Relaxed structures: Co3Al2B2

In Co3Al2B2, every Al atom was replaced by Zn, Ga or In. Each began in the structure of Co3Al2B2, and the atoms and the lattice relaxed within its symmetry.

Co3Al2B2 (Cmmm), relaxed in HSE06:
{"group": "Cmmm", "cell": {"a": 2.885, "b": 16.672, "c": 2.752}, "sites": [["Al", "4j", 0, 0.4158, 0.5], ["B", "4j", 0, 0.2791, 0.5], ["Co", "2a", 0, 0, 0], ["Co", "4i", 0, 0.183, 0]]}

Co3Al2B2 (Cmmm), relaxed in HISS:
{"group": "Cmmm", "cell": {"a": 2.871, "b": 16.551, "c": 2.737}, "sites": [["Al", "4j", 0, 0.4159, 0.5], ["B", "4j", 0, 0.279, 0.5], ["Co", "2a", 0, 0, 0], ["Co", "4i", 0, 0.1826, 0]]}

Co3Zn2B2 (Cmmm), spin-polarized, relaxed in r2SCAN (doubtful):
{"group": "Cmmm", "cell": {"a": 2.919, "b": 17.524, "c": 2.711}, "sites": [["B", "4j", 0, 0.2784, 0.5], ["Co", "2a", 0, 0, 0], ["Co", "4i", 0, 0.1861, 0], ["Zn", "4j", 0, 0.4097, 0.5]]}

Co3Ga2B2 (Cmmm), relaxed in r2SCAN:
{"group": "Cmmm", "cell": {"a": 2.945, "b": 16.729, "c": 2.764}, "sites": [["B", "4j", 0, 0.2783, 0.5], ["Co", "2a", 0, 0, 0], ["Co", "4i", 0, 0.1849, 0], ["Ga", "4j", 0, 0.4149, 0.5]]}

Co3Ga2B2 (Cmmm), relaxed in HSE06:
{"group": "Cmmm", "cell": {"a": 2.915, "b": 16.903, "c": 2.739}, "sites": [["B", "4j", 0, 0.2779, 0.5], ["Co", "2a", 0, 0, 0], ["Co", "4i", 0, 0.184, 0], ["Ga", "4j", 0, 0.414, 0.5]]}

Co3Ga2B2 (Cmmm), relaxed in HISS:
{"group": "Cmmm", "cell": {"a": 2.889, "b": 16.774, "c": 2.726}, "sites": [["B", "4j", 0, 0.2778, 0.5], ["Co", "2a", 0, 0, 0], ["Co", "4i", 0, 0.1833, 0], ["Ga", "4j", 0, 0.4138, 0.5]]}

Co3In2B2 (Cmmm), spin-polarized, relaxed in HISS (doubtful):
{"group": "Cmmm", "cell": {"a": 3.016, "b": 20.172, "c": 2.883}, "sites": [["B", "4j", 0, 0.272, 0.5], ["Co", "2a", 0, 0, 0], ["Co", "4i", 0, 0.1975, 0], ["In", "4j", 0, 0.4051, 0.5]]}

Co3Zn2B2 (Cmmm), held on the lattice of Co3Al2B2, spin-polarized, relaxed in PBEsol:
{"group": "Cmmm", "cell": {"a": 2.905, "b": 16.795, "c": 2.74}, "sites": [["B", "4j", 0, 0.2795, 0.5], ["Co", "2a", 0, 0, 0], ["Co", "4i", 0, 0.1857, 0], ["Zn", "4j", 0, 0.4142, 0.5]]}

Co3Zn2B2 (Cmmm), held on the lattice of Co3Al2B2, spin-polarized, relaxed in r2SCAN (doubtful):
{"group": "Cmmm", "cell": {"a": 2.899, "b": 16.731, "c": 2.764}, "sites": [["B", "4j", 0, 0.279, 0.5], ["Co", "2a", 0, 0, 0], ["Co", "4i", 0, 0.1842, 0], ["Zn", "4j", 0, 0.4116, 0.5]]}

Co3Zn2B2 (Cmmm), held on the lattice of Co3Al2B2, spin-polarized, relaxed in HISS (doubtful):
{"group": "Cmmm", "cell": {"a": 2.87, "b": 16.559, "c": 2.736}, "sites": [["B", "4j", 0, 0.2793, 0.5], ["Co", "2a", 0, 0, 0], ["Co", "4i", 0, 0.1837, 0], ["Zn", "4j", 0, 0.4111, 0.5]]}
